Relaxed crystal structures

La2CuTcO6 (P21/c), relaxed in r2SCAN:
{"group": "P2_1/c", "cell": {"a": 8.413, "b": 5.47, "c": 5.481, "beta": 90.1}, "sites": [["Cu", "2c", 0, 0, 0.5], ["Tc", "2d", 0.5, 0, 0.5], ["La", "4e", 0.2262, 0.9889, 0.0344], ["O", "4e", 0.2713, 0.092, 0.4794], ["O", "4e", 0.0324, 0.7154, 0.2844], ["O", "4e", 0.4383, 0.7189, 0.2801]]}

Cu2MgTcO4 (C2/c), relaxed in r2SCAN:
{"group": "C2/c", "cell": {"a": 11.973, "b": 6.163, "c": 5.292, "beta": 106.91}, "sites": [["Tc", "4e", 0, 0.1265, 0.25], ["Mg", "4e", 0, 0.6182, 0.25], ["Cu", "8f", 0.2517, 0.1319, 0.7441], ["O", "8f", 0.0914, 0.1245, 0.6409], ["O", "8f", 0.0893, 0.6357, 0.6461]]}

Sr2CuTcO5 (Pmmm), relaxed in r2SCAN:
{"group": "Pmmm", "cell": {"a": 3.811, "b": 3.959, "c": 7.849}, "sites": [["Cu", "1a", 0, 0, 0], ["Tc", "1c", 0, 0, 0.5], ["Sr", "2t", 0.5, 0.5, 0.2495], ["O", "1e", 0, 0.5, 0], ["O", "2q", 0, 0, 0.2409], ["O", "1d", 0.5, 0, 0.5], ["O", "1g", 0, 0.5, 0.5]]}

Ba2CuTcO5 (Pmmm), relaxed in r2SCAN:
{"group": "Pmmm", "cell": {"a": 3.972, "b": 4.016, "c": 7.967}, "sites": [["Cu", "1a", 0, 0, 0], ["Tc", "1c", 0, 0, 0.5], ["Ba", "2t", 0.5, 0.5, 0.2478], ["O", "1e", 0, 0.5, 0], ["O", "2q", 0, 0, 0.2421], ["O", "1d", 0.5, 0, 0.5], ["O", "1g", 0, 0.5, 0.5]]}

Ac2CuTcO6 (P-1), relaxed in r2SCAN:
{"group": "P-1", "cell": {"a": 5.807, "b": 5.81, "c": 7.859, "alpha": 89.78, "beta": 89.65, "gamma": 85.63}, "sites": [["Cu", "1a", 0, 0, 0], ["Cu", "1h", 0.5, 0.5, 0.5], ["Ac", "2i", 0.0292, 0.4943, 0.2502], ["Ac", "2i", 0.4632, 0.9979, 0.7504], ["Tc", "1b", 0, 0, 0.5], ["Tc", "1e", 0.5, 0.5, 0], ["O", "2i", 0.0112, 0.073, 0.7505], ["O", "2i", 0.216, 0.7151, 0.9589], ["O", "2i", 0.2182, 0.7186, 0.5413], ["O", "2i", 0.2619, 0.2008, 0.4635], ["O", "2i", 0.2988, 0.2376, 0.034], ["O", "2i", 0.4797, 0.5731, 0.2503]]}

Cu2TcO3 (C2/m), relaxed in r2SCAN:
{"group": "C2/m", "cell": {"a": 5.36, "b": 9.349, "c": 6.047, "beta": 107.61}, "sites": [["Cu", "2a", 0, 0, 0], ["Tc", "4g", 0, 0.3337, 0], ["Cu", "2d", 0.5, 0, 0.5], ["Cu", "4h", 0, 0.1829, 0.5], ["O", "4i", 0.4147, 0, 0.183], ["O", "8j", 0.8864, 0.1777, 0.1832]]}
